Relaxed surfaces of Cr3AlB4 (Pmmm)

Miller indices refer to the conventional cell with roughly a = 3.0 Å, b = 3.0 Å, c = 8.0 Å. A slab's termination, or an adsorbate's site, needn't be the most stable one. Unless it was free, the lattice is the bulk crystal's, which may come from another functional.

A (100) slab (6 Al, 24 B and 18 Cr atoms), relaxed in RPBE with the first 22 atoms held:
48
Lattice="5.9054 0 0 -2.9527 8.1375 0 0 0 21.6699" pbc="T T F"
Cr 1.476 2.407 5.943
Cr 4.429 2.407 5.943
Cr -1.476 5.731 5.943
Cr 1.476 5.731 5.943
Cr 0 0 6.075
Cr 2.953 0 6.075
B 1.476 0.874 7.338
B 4.429 0.874 7.338
B 0 1.824 7.308
B 2.953 1.824 7.308
Al 0 4.069 7.318
Al 2.953 4.069 7.318
B 0 6.314 7.308
B 2.953 6.314 7.308
B -1.476 7.264 7.338
B 1.476 7.264 7.338
Cr 0 0 8.846
Cr 2.953 0 8.846
Cr 1.476 2.414 8.846
Cr 4.429 2.414 8.846
Cr -1.476 5.723 8.846
Cr 1.476 5.723 8.846
B 1.476 0.869 10.313
B 4.429 0.869 10.313
B 0 1.797 10.307
B 2.953 1.797 10.307
Al 0 4.069 10.264
Al 2.953 4.069 10.264
B 0 6.341 10.307
B 2.953 6.341 10.307
B -1.476 7.269 10.313
B 1.476 7.269 10.313
Cr 0 0 11.727
Cr 2.953 0 11.727
Cr 1.476 2.396 11.825
Cr 4.429 2.396 11.825
Cr -1.476 5.742 11.825
Cr 1.476 5.742 11.825
Al 0 4.069 13.064
Al 2.953 4.069 13.064
B 0 1.679 13.216
B 2.953 1.679 13.216
B 0 6.458 13.216
B 2.953 6.458 13.216
B 1.476 0.857 13.413
B 4.429 0.857 13.413
B -1.476 7.28 13.413
B 1.476 7.28 13.413

A (100) slab (6 Al, 24 B and 18 Cr atoms), relaxed in RPBE with the first 26 atoms held:
48
Lattice="5.9054 0 0 -2.9527 8.1375 0 0 0 21.6699" pbc="T T F"
B 1.476 0.856 5.739
B 4.429 0.856 5.739
B -1.476 7.281 5.739
B 1.476 7.281 5.739
B 0 1.676 5.937
B 2.953 1.676 5.937
B 0 6.461 5.937
B 2.953 6.461 5.937
Al 0 4.069 6.07
Al 2.953 4.069 6.07
Cr 1.476 2.398 7.325
Cr 4.429 2.398 7.325
Cr -1.476 5.74 7.325
Cr 1.476 5.74 7.325
Cr 0 0 7.433
Cr 2.953 0 7.433
B 1.476 0.877 8.846
B 4.429 0.877 8.846
B 0 1.812 8.846
B 2.953 1.812 8.846
Al 0 4.069 8.846
Al 2.953 4.069 8.846
B 0 6.326 8.846
B 2.953 6.326 8.846
B -1.476 7.261 8.846
B 1.476 7.261 8.846
Cr 0 0 10.297
Cr 2.953 0 10.297
Cr 1.476 2.419 10.308
Cr 4.429 2.419 10.308
Cr -1.476 5.718 10.308
Cr 1.476 5.718 10.308
B 1.476 0.874 11.813
B 4.429 0.874 11.813
B 0 1.825 11.845
B 2.953 1.825 11.845
Al 0 4.069 11.844
Al 2.953 4.069 11.844
B 0 6.313 11.845
B 2.953 6.313 11.845
B -1.476 7.264 11.813
B 1.476 7.264 11.813
Cr 0 0 13.074
Cr 2.953 0 13.074
Cr 1.476 2.404 13.211
Cr 4.429 2.404 13.211
Cr -1.476 5.734 13.211
Cr 1.476 5.734 13.211

A (100) slab with H added as an adsorbate (12 Al, 48 B, 36 Cr and 1 H atoms), relaxed in RPBE with the first 52 atoms held:
97
Lattice="2.9527 8.1375 0 -11.8108 0 0 0 0 21.6699" pbc="T T F"
B -10.334 0.856 5.739
B -7.382 0.856 5.739
B -4.429 0.856 5.739
B -1.476 0.856 5.739
B -7.382 7.281 5.739
B -4.429 7.281 5.739
B -1.476 7.281 5.739
B 1.476 7.281 5.739
B -8.858 1.676 5.937
B -5.905 1.676 5.937
B -2.953 1.676 5.937
B 0 1.676 5.937
B -8.858 6.461 5.937
B -5.905 6.461 5.937
B -2.953 6.461 5.937
B 0 6.461 5.937
Al -8.858 4.069 6.07
Al -5.905 4.069 6.07
Al -2.953 4.069 6.07
Al 0 4.069 6.07
Cr -10.334 2.398 7.325
Cr -7.382 2.398 7.325
Cr -4.429 2.398 7.325
Cr -1.476 2.398 7.325
Cr -7.382 5.74 7.325
Cr -4.429 5.74 7.325
Cr -1.476 5.74 7.325
Cr 1.476 5.74 7.325
Cr -8.858 0 7.433
Cr -5.905 0 7.433
Cr -2.953 0 7.433
Cr 0 0 7.433
B -10.334 0.877 8.846
B -7.382 0.877 8.846
B -4.429 0.877 8.846
B -1.476 0.877 8.846
B -8.858 1.812 8.846
B -5.905 1.812 8.846
B -2.953 1.812 8.846
B 0 1.812 8.846
Al -8.858 4.069 8.846
Al -5.905 4.069 8.846
Al -2.953 4.069 8.846
Al 0 4.069 8.846
B -8.858 6.326 8.846
B -5.905 6.326 8.846
B -2.953 6.326 8.846
B 0 6.326 8.846
B -7.382 7.261 8.846
B -4.429 7.261 8.846
B -1.476 7.261 8.846
B 1.476 7.261 8.846
Cr -8.854 0 10.297
Cr -5.906 0.001 10.299
Cr -2.956 0.001 10.296
Cr -10.332 2.423 10.306
Cr -7.383 2.42 10.309
Cr -4.429 2.421 10.308
Cr -1.479 2.423 10.306
Cr -7.383 5.718 10.309
Cr -4.428 5.72 10.31
Cr -1.476 5.719 10.311
Cr 1.476 5.718 10.31
Cr -8.858 8.133 10.294
B -10.333 0.866 11.794
B -7.382 0.878 11.817
B -4.43 0.88 11.818
B -1.477 0.869 11.795
B -8.861 1.822 11.841
B -2.949 1.824 11.843
B 0.001 1.819 11.774
Al -5.908 4.069 11.845
B -5.905 6.311 11.844
B -0.001 6.314 11.84
B -7.384 7.259 11.812
B -4.429 7.266 11.817
B -1.478 7.27 11.811
B 1.479 7.263 11.806
B -5.906 1.836 11.864
Al -8.872 4.069 11.862
Al -2.939 4.07 11.856
Al 0.003 4.07 11.862
B -8.859 6.311 11.851
B -2.952 6.315 11.852
Cr -8.867 -0.001 13.074
Cr -5.907 0.008 13.078
Cr 0.001 0.033 13.086
Cr 0.008 8.134 13.073
Cr -10.376 2.351 13.227
Cr -7.413 2.412 13.212
Cr -4.399 2.418 13.211
Cr -1.433 2.357 13.227
Cr -7.381 5.739 13.217
Cr -4.431 5.732 13.214
Cr -1.468 5.754 13.218
Cr 1.469 5.762 13.221
H 0.002 1.605 14.196

A (100) slab with H added as an adsorbate (12 Al, 48 B, 36 Cr and 1 H atoms), relaxed in RPBE with the first 44 atoms held:
97
Lattice="2.9527 8.1375 0 -11.8108 0 0 0 0 21.6699" pbc="T T F"
Cr -10.334 2.407 5.943
Cr -7.382 2.407 5.943
Cr -4.429 2.407 5.943
Cr -1.476 2.407 5.943
Cr -7.382 5.731 5.943
Cr -4.429 5.731 5.943
Cr -1.476 5.731 5.943
Cr 1.476 5.731 5.943
Cr -8.858 0 6.075
Cr -5.905 0 6.075
Cr -2.953 0 6.075
Cr 0 0 6.075
B -10.334 0.874 7.338
B -7.382 0.874 7.338
B -4.429 0.874 7.338
B -1.476 0.874 7.338
B -8.858 1.824 7.308
B -5.905 1.824 7.308
B -2.953 1.824 7.308
B 0 1.824 7.308
Al -8.858 4.069 7.318
Al -5.905 4.069 7.318
Al -2.953 4.069 7.318
Al 0 4.069 7.318
B -8.858 6.314 7.308
B -5.905 6.314 7.308
B -2.953 6.314 7.308
B 0 6.314 7.308
B -7.382 7.264 7.338
B -4.429 7.264 7.338
B -1.476 7.264 7.338
B 1.476 7.264 7.338
Cr -8.858 0 8.846
Cr -5.905 0 8.846
Cr -2.953 0 8.846
Cr 0 0 8.846
Cr -10.334 2.414 8.846
Cr -7.382 2.414 8.846
Cr -4.429 2.414 8.846
Cr -1.476 2.414 8.846
Cr -7.382 5.723 8.846
Cr -4.429 5.723 8.846
Cr -1.476 5.723 8.846
Cr 1.476 5.723 8.846
B -10.337 0.871 10.311
B -7.382 0.869 10.311
B -4.43 0.869 10.31
B -1.474 0.871 10.311
B -8.857 1.799 10.306
B -5.906 1.796 10.307
B -2.953 1.799 10.306
B 0 1.801 10.319
Al -8.861 4.069 10.267
Al -5.906 4.068 10.266
Al -2.949 4.067 10.264
Al 0 4.067 10.27
B -8.859 6.346 10.316
B -5.908 6.34 10.305
B -2.952 6.34 10.306
B 0.003 6.34 10.307
B -7.387 7.272 10.32
B -4.428 7.267 10.311
B -1.476 7.267 10.311
B 1.481 7.272 10.322
Cr -5.906 8.127 11.712
Cr -2.951 8.137 11.724
Cr -0.001 8.133 11.707
Cr 0 0.058 11.807
Cr -10.32 2.389 11.821
Cr -7.379 2.398 11.823
Cr -4.433 2.4 11.822
Cr -1.489 2.389 11.821
Cr -7.387 5.743 11.831
Cr -4.424 5.739 11.825
Cr -1.474 5.741 11.829
Cr 1.477 5.744 11.837
Al -8.862 4.062 13.062
Al -5.905 4.069 13.068
Al -2.948 4.066 13.053
Al -0.001 4.054 13.078
B -8.85 1.676 13.205
B -5.905 1.684 13.211
B -2.96 1.679 13.204
B -8.858 6.439 13.239
B -5.898 6.453 13.221
B -2.952 6.456 13.209
B -0.008 6.458 13.221
B -10.292 0.818 13.319
B -1.52 0.82 13.319
B -7.378 0.856 13.412
B -4.433 0.858 13.414
B 0 1.751 13.374
B -7.377 7.257 13.422
B -4.426 7.278 13.419
B -1.479 7.281 13.42
B 1.471 7.259 13.423
H 0 1.812 14.597
